Relaxed point defects in K2TeCl4 (I4/mmm)

Each is one defect in a periodic cell, named by the atoms that it adds and removes. Nearby atoms may have rearranged, and its site needn't be the most stable one. Unless it was free, the lattice is the bulk crystal's, which may come from another functional.

Sb in place of one Te atom (Cl32K16SbTe7, charge +1), relaxed in r2SCAN+rVV10:
56
Lattice="7.2467 7.2467 -7.9536 7.2467 7.2467 7.9536 7.2467 -7.2467 -7.9536" pbc="T T T"
Cl 12.727 -1.757 -12.064
Cl 12.726 1.758 -12.06
K 10.922 -0.001 -9.976
K 14.496 3.576 -9.985
Cl 9.097 -1.847 -8.007
Cl 9.098 1.85 -8.01
Cl 12.656 1.848 -7.969
Cl 16.33 1.848 -7.969
Cl 12.655 5.389 -8.007
Cl 16.34 5.389 -8.005
Cl 8.89 5.609 -7.799
Sb 7.252 7.249 -6.81
K 7.246 -3.37 -5.95
K 10.895 0.001 -5.98
K 7.247 3.373 -5.951
K 14.495 3.6 -5.97
K 11.123 7.247 -5.956
K 17.869 7.249 -5.954
Cl 9.015 5.489 -4.11
Cl 9.014 9.004 -4.113
Te 10.867 -3.625 -4
Cl 5.438 -1.756 -3.967
Cl 9.056 -1.756 -3.969
Cl 5.439 1.757 -3.966
Cl 9.054 1.756 -3.967
Te 10.866 3.624 -3.999
Cl 12.724 5.447 -3.963
Cl 16.263 5.448 -3.963
Cl 12.725 9.047 -3.961
Cl 16.263 9.046 -3.96
Cl 12.695 -1.792 -3.905
Cl 12.696 1.79 -3.904
K 3.625 -0.002 -1.965
K 10.871 0 -1.965
K 14.493 3.624 -1.973
K 7.248 3.672 -2.031
K 10.817 7.246 -2.024
K 14.495 10.874 -1.972
Te 7.251 -0.001 -0.067
Cl 5.408 1.857 -0.055
Cl 9.093 1.858 -0.054
Cl 12.642 5.399 -0.054
Te 14.493 7.249 -0.062
Cl 12.642 9.098 -0.057
Cl 5.41 5.398 -0.012
Cl 9.084 5.398 -0.012
Te 7.246 7.246 -0.028
Cl 1.64 1.64 0.149
Cl 12.859 1.643 0.157
Cl 12.861 12.859 0.15
K 7.248 3.643 1.984
K 10.845 7.248 1.973
Te 10.873 3.622 3.955
Cl 9.045 5.457 4.047
Te 10.874 10.871 3.953
Cl 9.046 9.037 4.051

Sb in place of one Te atom (Cl76K38SbTe18, charge -1), relaxed in r2SCAN+rVV10:
133
Lattice="0 14.4934 -7.9536 10.87 -3.6233 -11.9304 -7.2467 0 -15.9072" pbc="T T T"
K 3.622 7.385 -33.832
Cl 1.833 9.085 -31.739
K 3.623 7.222 -29.804
K -0.027 10.872 -29.798
Cl 1.807 1.81 -27.83
Te 3.625 3.641 -27.824
Cl 1.766 5.49 -27.814
Cl 5.487 5.487 -27.819
Cl -1.778 9.023 -27.806
Cl 1.785 9.038 -27.81
Cl 5.459 9.038 -27.822
Te 3.62 10.878 -27.837
Cl -1.8 12.72 -27.82
K 3.624 -0.134 -25.877
K 7.237 10.874 -25.851
K 0.012 3.621 -25.847
K 3.637 7.241 -25.831
K -0.006 10.886 -25.831
Cl 1.85 1.833 -23.852
Cl 5.4 1.83 -23.856
Cl -1.838 5.403 -23.85
Te 7.247 7.247 -23.876
Cl -1.847 9.087 -23.851
Cl 1.84 9.085 -23.851
Cl -5.316 12.558 -23.851
Cl -1.813 12.673 -23.853
Cl 1.838 -1.836 -23.785
Cl 5.413 -1.834 -23.792
Te 0.007 -0.002 -23.844
Cl 1.839 5.404 -23.839
Cl 5.4 5.397 -23.832
Te -0.002 7.246 -23.849
Cl 5.418 9.098 -23.846
K 3.626 0.022 -21.852
K -0.013 3.605 -21.863
K 7.258 3.615 -21.873
K -3.645 7.235 -21.868
K 3.63 7.261 -21.864
K 0 10.878 -21.862
K 7.395 10.869 -21.825
Cl 1.778 -1.775 -19.862
Cl 5.464 -1.773 -19.869
Cl -1.794 1.768 -19.88
Cl 1.782 1.785 -19.866
Cl 5.464 1.786 -19.862
Te -3.625 3.617 -19.9
Te 3.625 3.628 -19.86
Cl -5.473 5.447 -19.874
Cl 9.05 5.432 -19.881
Cl -1.777 5.464 -19.869
Cl 1.783 5.461 -19.881
Cl 5.47 5.465 -19.879
Cl 8.939 8.933 -19.872
Cl -5.479 9.034 -19.889
Cl -1.789 9.019 -19.901
Cl 1.761 9.007 -19.883
Cl 5.439 9.046 -19.879
Te -3.632 10.868 -19.862
Te 3.606 10.867 -19.884
Cl -1.802 12.716 -19.889
Cl 1.76 12.728 -19.883
Cl -5.466 12.705 -19.82
K 3.631 0.001 -17.866
K -0.008 3.613 -17.891
K 7.263 3.62 -17.883
K -3.64 7.249 -17.899
K 3.633 7.255 -17.895
K -0.006 10.866 -17.917
K 7.387 10.869 -17.929
K -3.772 -0.001 -17.849
Cl 9.091 -1.839 -15.964
Cl 1.864 -1.861 -15.902
Cl 5.427 -1.848 -15.892
Te 0.019 0.002 -15.906
Te 7.258 -0.001 -15.918
Cl -1.815 1.822 -15.906
Cl 5.415 1.848 -15.882
Cl 9.104 1.833 -15.894
Cl -5.315 1.932 -15.895
Cl 1.864 1.862 -15.903
Cl -5.426 5.435 -15.905
Cl -1.846 5.402 -15.905
Cl 1.84 5.407 -15.904
Cl 5.4 5.403 -15.915
Cl 9.096 5.42 -15.908
Te -0.002 7.24 -15.921
Te 7.248 7.251 -15.874
Cl -1.84 9.083 -15.921
Cl 1.842 9.083 -15.918
Cl 5.417 9.099 -15.903
Cl -1.841 12.642 -15.915
Cl 1.845 12.645 -15.922
K -3.759 -0.002 -13.952
K 3.623 -0.01 -13.922
K -0.006 3.608 -13.92
K 7.269 3.634 -13.915
K -3.633 7.252 -13.911
K 3.636 7.264 -13.918
K -0.001 10.846 -13.931
Cl -1.787 12.704 -11.991
Cl 1.787 12.705 -11.997
Cl 5.438 -1.805 -11.932
Cl 8.94 -1.691 -11.918
Cl -1.792 1.772 -11.934
Cl 1.785 1.784 -11.933
Cl 5.472 1.781 -11.932
Te -3.622 3.622 -11.908
Te 3.628 3.621 -11.935
Cl -1.774 5.473 -11.949
Cl 1.787 5.464 -11.944
Cl 5.463 5.465 -11.931
Cl -1.776 9.04 -11.926
Cl 1.773 9.037 -11.927
Te 3.618 10.871 -11.935
K 3.632 -0.018 -9.952
K -3.614 -0.005 -9.932
K -0.011 3.632 -9.95
K 3.613 7.246 -9.936
K -0.001 11.015 -9.899
Cl 5.424 -1.852 -7.962
Cl -1.836 1.833 -7.961
Cl 1.838 1.831 -7.975
Cl 5.402 1.846 -7.976
Cl -1.864 5.383 -7.96
Cl 1.859 5.38 -7.966
Te -0.002 7.228 -7.954
Cl 1.816 9.057 -7.957
Sb 0 14.492 -7.95
Te 0.003 -0.009 -7.942
K 3.651 -0.002 -5.984
K 0 3.647 -5.98
Cl 1.79 1.782 -4.045
K 0.003 3.472 -1.947

Sb in place of one Te atom (Cl76K38SbTe18, atomic moments summing to 0.5 μB), relaxed in r2SCAN+rVV10:
133
Lattice="0 14.4934 -7.9536 10.87 -3.6233 -11.9304 -7.2467 0 -15.9072" pbc="T T T"
Cl 1.848 9.092 -31.828
K 3.624 0.026 -29.809
K 3.626 7.253 -29.827
K 0.005 10.87 -29.836
Sb 3.629 -3.616 -27.769
Cl 1.781 1.804 -27.837
Te 3.625 3.642 -27.84
Cl 1.777 5.48 -27.839
Cl 5.472 5.479 -27.839
Cl -1.78 9.034 -27.843
Cl 1.783 9.031 -27.843
Cl 5.47 9.032 -27.841
Te 3.627 10.872 -27.841
Cl -1.775 12.711 -27.841
K 3.624 0.035 -25.861
K 3.625 7.25 -25.855
K -0.002 3.628 -25.847
K 0.005 10.87 -25.849
K 7.25 10.873 -25.844
Cl 1.848 -1.843 -23.875
Cl 5.401 -1.845 -23.869
Te 0.001 -0.002 -23.865
Cl 1.84 1.844 -23.856
Cl 5.406 1.841 -23.858
Cl -1.842 5.405 -23.858
Cl 1.845 5.405 -23.861
Cl 5.403 5.407 -23.863
Te 0.001 7.247 -23.86
Te 7.249 7.249 -23.851
Cl -1.841 9.089 -23.861
Cl 1.846 9.088 -23.861
Cl 5.405 9.088 -23.863
Cl -5.374 12.635 -23.855
Cl -1.823 12.654 -23.861
K 3.624 -0.004 -21.873
K 0 3.626 -21.872
K 7.247 3.622 -21.874
K -3.619 7.247 -21.868
K 3.623 7.247 -21.87
K 0.003 10.87 -21.875
K 7.229 10.873 -21.864
Cl 1.782 -1.783 -19.89
Cl 5.469 -1.781 -19.886
Cl -1.777 1.783 -19.884
Cl 1.78 1.779 -19.888
Cl 5.468 1.779 -19.884
Te -3.622 3.622 -19.874
Te 3.625 3.621 -19.885
Cl 9.028 5.45 -19.883
Cl -5.463 5.466 -19.884
Cl -1.779 5.464 -19.884
Cl 1.781 5.464 -19.885
Cl 5.465 5.464 -19.882
Cl -5.463 9.029 -19.88
Cl -1.778 9.03 -19.877
Cl 1.771 9.028 -19.882
Cl 5.453 9.029 -19.882
Cl 9.009 9.012 -19.882
Te -3.621 10.871 -19.891
Te 3.613 10.871 -19.885
Cl -5.465 12.713 -19.895
Cl -1.778 12.711 -19.879
Cl 1.772 12.716 -19.881
K -3.598 0.002 -17.886
K 3.626 0 -17.903
K 0.005 3.625 -17.891
K 7.245 3.623 -17.894
K -3.618 7.25 -17.895
K 3.621 7.247 -17.899
K 0.002 10.871 -17.887
K 7.219 10.871 -17.901
Cl 1.857 -1.843 -15.909
Cl 5.405 -1.839 -15.908
Cl 9.093 -1.842 -15.896
Te 0.017 0.002 -15.909
Te 7.247 0 -15.901
Cl -1.824 1.844 -15.907
Cl 1.858 1.846 -15.909
Cl 5.407 1.84 -15.912
Cl 9.09 1.843 -15.909
Cl -5.376 1.872 -15.902
Cl -5.402 5.428 -15.909
Cl -1.839 5.408 -15.907
Cl 1.845 5.408 -15.905
Cl 5.405 5.409 -15.904
Cl 9.089 5.406 -15.905
Te 0.002 7.251 -15.904
Te 7.248 7.25 -15.914
Cl -1.842 9.094 -15.906
Cl 1.846 9.093 -15.901
Cl 5.403 9.089 -15.904
Cl -1.845 12.653 -15.906
Cl 1.843 12.655 -15.9
K -3.59 0.002 -13.924
K 3.623 0.003 -13.914
K 0.002 3.625 -13.919
K 7.244 3.627 -13.921
K 3.624 7.248 -13.916
K -3.62 7.252 -13.914
K 0 10.875 -13.916
Cl 5.452 -1.78 -11.93
Cl 9.006 -1.754 -11.926
Cl -1.778 1.784 -11.923
Cl 1.78 1.785 -11.928
Cl 5.466 1.786 -11.929
Te -3.623 3.621 -11.935
Te 3.624 3.626 -11.93
Cl -1.781 5.461 -11.924
Cl 1.779 5.468 -11.928
Cl 5.466 5.47 -11.931
Cl -1.779 9.029 -11.926
Cl 1.784 9.031 -11.93
Te 3.624 10.875 -11.925
Cl -1.777 12.717 -11.922
Cl 1.778 12.717 -11.919
K -3.626 -0.001 -9.945
K 3.621 0.004 -9.941
K 0.002 3.624 -9.933
K 3.626 7.247 -9.943
K 0.004 10.854 -9.927
Te -0.003 0 -7.951
Cl -1.845 1.841 -7.951
Cl 1.847 5.397 -7.95
Te 0.001 7.235 -7.951
Cl 1.845 9.073 -7.954
Cl 5.4 -1.838 -7.949
Cl 1.842 1.842 -7.947
Cl 5.405 1.839 -7.945
Cl -1.845 5.397 -7.95
K 3.621 0.004 -5.954
K -0.001 3.621 -5.964
K 0.003 10.843 -5.978
Cl 1.777 1.781 -3.963
